Relaxed structures: Pm-3n Nb3Au(100) on Pnma Cs2S(100)

2 cells of Nb3Au(100) on 1 of Cs2S(100), with [010] along [010]; the film is strained by +2.9% and +0.1% in the plane and −0.7% along its normal. The learned potential PET-MAD placed the film on the substrate, for up to three pairs of terminations. DFT then relaxed up to 6 Å on each side of the interface, with the rest of the substrate held and the rest of the film rigid, and the same atoms of each slab alone.

The interface (10 Au, 20 Cs, 30 Nb and 10 S atoms), relaxed in r2SCAN+rVV10:
70
Lattice="5.354 0 0 0 10.4148 0 0 0 48" pbc="T T F"
Cs 1.345 7.256 7.419
Cs 1.335 1.041 7.755
S 4.008 9.224 8.825
S 1.339 4.094 9.075
Cs 4.019 5.867 9.959
Cs 4.017 1.847 10.77
Cs 1.342 8.659 11.315
Cs 1.342 4.43 12.497
S 1.339 1.16 13.223
S 4.016 6.367 13.355
Cs 4.016 9.656 14.15
Cs 4.016 3.384 15.186
Cs 1.339 7.031 15.625
Cs 1.339 0.759 16.662
S 1.339 4.048 17.457
S 4.016 9.255 17.589
Cs 4.016 5.966 18.385
Cs 4.016 1.823 19.421
Cs 1.339 8.592 19.86
Cs 1.339 4.449 20.896
S 1.339 1.16 21.692
S 4.016 6.367 21.824
Cs 4.019 9.654 22.649
Cs 4.031 3.741 24.11
Cs 1.347 6.741 24.176
Cs 1.357 1.108 24.918
S 1.355 4.01 26.522
S 1.361 8.881 26.719
Cs 4.033 6.511 27.064
Cs 4.038 1.034 27.304
Nb 1.358 3.885 29.055
Nb 1.363 8.951 29.164
Au 4.032 3.819 30.13
Au 4.042 9.014 30.213
Nb 0.078 1.23 30.5
Nb 2.642 1.222 30.499
Nb 0.076 6.403 30.481
Nb 2.646 6.411 30.481
Nb 1.357 3.789 31.626
Nb 1.364 9.04 31.703
Nb 4.037 2.49 32.893
Nb 4.037 5.137 32.882
Nb 4.038 7.682 32.93
Nb 4.038 10.349 32.93
Au 1.361 1.215 33.038
Au 1.361 6.407 33.011
Nb 1.362 3.819 34.273
Nb 1.361 9.012 34.287
Nb 0.021 1.212 35.531
Nb 2.701 1.212 35.531
Au 4.038 3.816 35.532
Nb 0.021 6.42 35.531
Nb 2.701 6.42 35.531
Au 4.038 9.023 35.532
Nb 1.358 3.805 36.853
Nb 1.358 9.012 36.853
Au 1.359 1.199 38.037
Au 1.359 6.406 38.037
Nb 4.032 2.499 38.105
Nb 4.033 5.133 38.111
Nb 4.032 7.707 38.105
Nb 4.033 10.341 38.111
Nb 1.362 3.805 39.508
Nb 1.362 9.012 39.508
Nb 0.081 1.189 40.509
Nb 2.632 1.186 40.513
Nb 0.081 6.396 40.509
Nb 2.632 6.393 40.513
Au 4.038 3.787 40.614
Au 4.038 8.994 40.614

The slab of Pnma Cs2S(100) alone (20 Cs and 10 S atoms), relaxed in r2SCAN+rVV10:
30
Lattice="5.354 0 0 0 10.4148 0 0 0 33.6" pbc="T T F"
Cs 1.345 7.256 6.691
Cs 1.335 1.041 7.027
S 4.008 9.224 8.097
S 1.339 4.094 8.347
Cs 4.019 5.867 9.231
Cs 4.017 1.847 10.042
Cs 1.342 8.659 10.587
Cs 1.342 4.43 11.768
S 1.339 1.16 12.494
S 4.016 6.367 12.626
Cs 4.016 9.656 13.422
Cs 4.016 3.384 14.458
Cs 1.339 7.031 14.897
Cs 1.339 0.759 15.933
S 1.339 4.048 16.729
S 4.016 9.255 16.861
Cs 4.016 5.966 17.657
Cs 4.016 1.823 18.693
Cs 1.339 8.592 19.131
Cs 1.339 4.449 20.168
S 1.339 1.16 20.963
S 4.016 6.367 21.095
Cs 4.016 9.642 21.826
Cs 4.016 3.449 22.978
Cs 1.341 7.048 23.531
Cs 1.341 0.655 24.354
S 4.018 9.298 25.223
S 1.341 4 25.513
Cs 4.018 6.22 26.485
Cs 4.021 2.014 26.822

The strained slab of Pm-3n Nb3Au(100) alone (10 Au and 30 Nb atoms), relaxed in r2SCAN+rVV10:
40
Lattice="5.354 0 0 0 10.4148 0 0 0 25.6" pbc="T T F"
Nb 1.355 3.822 7.119
Nb 1.355 9.029 7.119
Au 4.032 3.822 8.054
Au 4.032 9.029 8.054
Nb 0.074 1.218 8.327
Nb 2.637 1.218 8.327
Nb 0.074 6.426 8.327
Nb 2.637 6.426 8.327
Nb 1.356 3.822 9.522
Nb 1.356 9.029 9.522
Nb 4.033 2.486 10.758
Nb 4.033 5.159 10.756
Nb 4.033 7.693 10.758
Nb 4.033 10.366 10.756
Au 1.356 1.219 10.878
Au 1.356 6.426 10.878
Nb 1.355 3.823 12.17
Nb 1.355 9.03 12.17
Nb 0.015 1.22 13.38
Nb 2.696 1.22 13.38
Au 4.032 3.824 13.381
Nb 0.015 6.428 13.38
Nb 2.696 6.428 13.38
Au 4.032 9.031 13.381
Nb 1.352 3.813 14.703
Nb 1.352 9.02 14.703
Au 1.354 1.207 15.886
Au 1.354 6.414 15.886
Nb 4.027 2.507 15.955
Nb 4.027 5.141 15.961
Nb 4.027 7.715 15.955
Nb 4.027 10.349 15.961
Nb 1.356 3.813 17.357
Nb 1.356 9.02 17.357
Nb 0.075 1.197 18.358
Nb 2.627 1.194 18.363
Nb 0.075 6.404 18.358
Nb 2.627 6.401 18.363
Au 4.032 3.795 18.463
Au 4.032 9.002 18.463

The interface (10 Au, 20 Cs, 30 Nb and 10 S atoms), relaxed in r2SCAN+rVV10:
70
Lattice="5.354 0 0 0 10.4148 0 0 0 50.4" pbc="T T F"
Cs 4.019 3.322 7.551
Cs 1.341 0.136 8.418
S 1.337 3.793 9.426
S 4.013 9.387 9.902
Cs 4.021 6.098 10.347
Cs 4.018 1.869 11.543
Cs 1.34 8.602 12.068
Cs 1.344 4.422 12.922
S 1.339 1.16 13.804
S 4.016 6.367 13.936
Cs 4.016 9.656 14.732
Cs 4.016 3.384 15.768
Cs 1.339 7.031 16.207
Cs 1.339 0.759 17.243
S 1.339 4.048 18.038
S 4.016 9.255 18.171
Cs 4.016 5.966 18.966
Cs 4.016 1.823 20.002
Cs 1.339 8.592 20.441
Cs 1.339 4.449 21.477
S 1.339 1.16 22.273
S 4.016 6.367 22.405
Cs 4.016 9.768 23.282
Cs 4.024 3.195 24.213
Cs 1.338 6.725 24.469
S 1.351 3.952 26.312
Cs 1.365 0.725 28.091
Cs 4.027 4.025 28.301
Cs 1.372 6.926 28.256
S 4.051 8.681 29.207
Nb 4.055 7.339 31.396
Nb 4.056 9.835 31.385
Au 1.374 0.753 31.505
Au 1.375 5.96 31.472
Nb 4.053 1.973 31.701
Nb 4.055 4.754 31.715
Nb 1.386 3.367 32.638
Nb 1.394 8.548 32.724
Nb 0.019 0.763 34.025
Nb 2.759 0.758 34.015
Nb 0.02 5.95 34.015
Nb 2.758 5.956 34.006
Au 4.068 8.572 33.998
Au 4.059 3.353 34.121
Nb 1.385 3.349 35.254
Nb 1.387 8.56 35.252
Au 1.403 0.745 36.576
Nb 4.08 2.037 36.576
Nb 4.079 4.661 36.578
Au 1.403 5.952 36.576
Nb 4.08 7.244 36.576
Nb 4.079 9.869 36.578
Nb 1.403 3.349 37.875
Nb 1.403 8.556 37.875
Au 4.081 3.341 39.13
Au 4.081 8.548 39.13
Nb 0.06 0.739 39.194
Nb 2.748 0.738 39.191
Nb 0.06 5.946 39.194
Nb 2.748 5.945 39.191
Nb 1.406 3.334 40.445
Nb 1.406 8.541 40.445
Nb 4.081 2.068 41.655
Nb 4.081 4.613 41.66
Nb 4.081 7.275 41.655
Nb 4.081 9.821 41.66
Au 1.411 0.726 41.838
Au 1.411 5.933 41.838
Nb 1.388 3.326 42.859
Nb 1.388 8.534 42.859

The slab of Pnma Cs2S(100) alone (20 Cs and 10 S atoms), relaxed in r2SCAN+rVV10:
30
Lattice="5.354 0 0 0 10.4148 0 0 0 34.56" pbc="T T F"
Cs 4.019 3.322 6.749
Cs 1.341 0.136 7.616
S 1.337 3.793 8.624
S 4.013 9.387 9.1
Cs 4.021 6.098 9.545
Cs 4.018 1.869 10.741
Cs 1.34 8.602 11.266
Cs 1.344 4.422 12.12
S 1.339 1.16 13.002
S 4.016 6.367 13.134
Cs 4.016 9.656 13.93
Cs 4.016 3.384 14.966
Cs 1.339 7.031 15.405
Cs 1.339 0.759 16.441
S 1.339 4.048 17.236
S 4.016 9.255 17.368
Cs 4.016 5.966 18.164
Cs 4.016 1.823 19.2
Cs 1.339 8.592 19.639
Cs 1.339 4.449 20.675
S 1.339 1.16 21.471
S 4.016 6.367 21.603
Cs 4.017 9.644 22.471
Cs 4.019 3.409 23.349
Cs 1.34 7.056 23.82
Cs 1.343 0.883 25.044
S 1.341 4.184 25.556
S 4.019 8.968 25.95
Cs 4.018 5.39 26.942
Cs 1.343 8.409 27.716

The strained slab of Pm-3n Nb3Au(100) alone (10 Au and 30 Nb atoms), relaxed in r2SCAN+rVV10:
40
Lattice="5.354 0 0 0 10.4148 0 0 0 25.6" pbc="T T F"
Au 1.366 0.36 7.097
Au 1.366 5.568 7.097
Nb 4.047 1.649 7.225
Nb 4.045 4.279 7.225
Nb 4.047 6.856 7.225
Nb 4.045 9.487 7.225
Nb 1.392 2.964 8.31
Nb 1.392 8.171 8.31
Nb 0.008 0.362 9.618
Nb 2.756 0.36 9.615
Nb 0.008 5.57 9.618
Nb 2.756 5.567 9.615
Au 4.065 2.966 9.709
Au 4.065 8.173 9.709
Nb 1.386 2.964 10.893
Nb 1.386 8.172 10.893
Au 1.382 0.36 12.197
Nb 4.059 1.652 12.197
Nb 4.058 4.276 12.199
Au 1.382 5.567 12.197
Nb 4.059 6.859 12.197
Nb 4.058 9.484 12.199
Nb 1.382 2.964 13.496
Nb 1.382 8.171 13.496
Nb 0.039 0.354 14.814
Nb 2.728 0.353 14.812
Au 4.06 2.956 14.751
Nb 0.039 5.561 14.814
Nb 2.728 5.56 14.812
Au 4.06 8.163 14.751
Nb 1.385 2.949 16.066
Nb 1.385 8.156 16.066
Nb 4.06 1.683 17.276
Nb 4.06 4.228 17.281
Nb 4.06 6.89 17.276
Nb 4.06 9.436 17.281
Au 1.39 0.341 17.459
Au 1.39 5.548 17.459
Nb 1.367 2.942 18.48
Nb 1.367 8.149 18.48
